Relaxed structures: Pnma Ni2Si(001) on Pnma SrCaSn(100)

5 cells of Ni2Si(001) on 2 of SrCaSn(100), with [100] along [010]; the film is strained by +4.7% and +3.9% in the plane and −3.0% along its normal. The learned potential PET-MAD placed the film on the substrate, for up to three pairs of terminations. DFT then relaxed up to 6 Å on each side of the interface, with the rest of the substrate held and the rest of the film rigid, and the same atoms of each slab alone.

The strained slab of Pnma Ni2Si(001) alone (80 Ni and 40 Si atoms), relaxed in r2SCAN+rVV10:
120
Lattice="5.1412 0 0 0 19.2137 0 0 0 25.6" pbc="T T F"
Si 1.657 1.153 6.581
Si 1.657 4.998 6.581
Si 1.657 8.839 6.58
Si 1.657 12.682 6.58
Si 1.657 16.526 6.58
Ni 4.484 1.154 6.875
Ni 4.484 4.997 6.875
Ni 4.484 8.839 6.875
Ni 4.485 12.682 6.875
Ni 4.484 16.525 6.875
Ni 0.986 3.075 7.588
Ni 0.983 6.918 7.589
Ni 0.986 10.761 7.588
Ni 0.986 14.604 7.588
Ni 0.983 18.446 7.59
Si 3.835 3.075 7.879
Si 3.829 6.918 7.876
Si 3.833 10.761 7.878
Si 3.834 14.603 7.878
Si 3.829 18.446 7.876
Ni 2.649 1.155 8.588
Ni 2.649 4.996 8.588
Ni 2.648 8.84 8.588
Ni 2.649 12.682 8.588
Ni 2.648 16.524 8.588
Ni 0.114 1.155 9.247
Ni 0.115 4.996 9.247
Ni 0.114 8.84 9.247
Ni 0.115 12.682 9.247
Ni 0.114 16.524 9.247
Si 1.42 3.075 9.812
Si 1.419 6.918 9.812
Si 1.42 10.761 9.812
Si 1.42 14.603 9.812
Si 1.419 18.446 9.812
Ni 3.717 3.075 10.135
Ni 3.718 6.918 10.133
Ni 3.717 10.761 10.134
Ni 3.717 14.603 10.134
Ni 3.718 18.446 10.133
Ni 1.973 1.154 11
Ni 1.973 4.997 11
Ni 1.973 8.839 11
Ni 1.973 12.682 11
Ni 1.973 16.525 11
Si 4.244 1.153 11.314
Si 4.244 4.996 11.314
Si 4.244 8.838 11.314
Si 4.244 12.681 11.314
Si 4.244 16.524 11.314
Ni 0.425 3.073 11.93
Ni 0.425 6.916 11.93
Ni 0.425 10.758 11.93
Ni 0.425 14.601 11.93
Ni 0.425 18.444 11.93
Ni 2.997 3.075 12.577
Ni 2.997 6.917 12.577
Ni 2.997 10.76 12.577
Ni 2.997 14.603 12.577
Ni 2.997 18.446 12.577
Si 1.688 1.16 13.198
Si 1.688 5.003 13.198
Si 1.688 8.846 13.198
Si 1.688 12.688 13.198
Si 1.688 16.531 13.198
Ni 4.533 1.139 13.538
Ni 4.533 4.982 13.538
Ni 4.533 8.825 13.538
Ni 4.533 12.668 13.538
Ni 4.533 16.51 13.538
Ni 1.121 3.077 14.359
Ni 1.121 6.92 14.359
Ni 1.121 10.763 14.359
Ni 1.121 14.605 14.359
Ni 1.121 18.448 14.359
Si 3.975 3.064 14.661
Si 3.975 6.907 14.661
Si 3.975 10.75 14.661
Si 3.975 14.592 14.661
Si 3.975 18.435 14.661
Ni 2.625 1.151 15.321
Ni 2.625 4.993 15.321
Ni 2.625 8.836 15.321
Ni 2.625 12.679 15.321
Ni 2.625 16.521 15.321
Ni 0.06 1.147 15.991
Ni 0.06 4.99 15.991
Ni 0.06 8.833 15.991
Ni 0.06 12.675 15.991
Ni 0.06 16.518 15.991
Si 1.416 3.069 16.579
Si 1.416 6.911 16.579
Si 1.416 10.754 16.579
Si 1.416 14.597 16.579
Si 1.416 18.439 16.579
Ni 3.667 3.069 16.818
Ni 3.667 6.912 16.818
Ni 3.667 10.754 16.818
Ni 3.667 14.597 16.818
Ni 3.667 18.44 16.818
Ni 1.895 1.148 17.805
Ni 1.895 4.991 17.805
Ni 1.895 8.833 17.805
Ni 1.895 12.676 17.805
Ni 1.895 16.519 17.805
Si 4.191 1.148 18.266
Si 4.191 4.99 18.266
Si 4.191 8.833 18.266
Si 4.191 12.676 18.266
Si 4.191 16.519 18.266
Ni 0.35 3.07 18.516
Ni 0.35 6.913 18.516
Ni 0.35 10.756 18.516
Ni 0.35 14.598 18.516
Ni 0.35 18.441 18.516
Ni 2.915 3.07 18.999
Ni 2.915 6.912 18.999
Ni 2.915 10.755 18.999
Ni 2.915 14.598 18.999
Ni 2.915 18.44 18.999
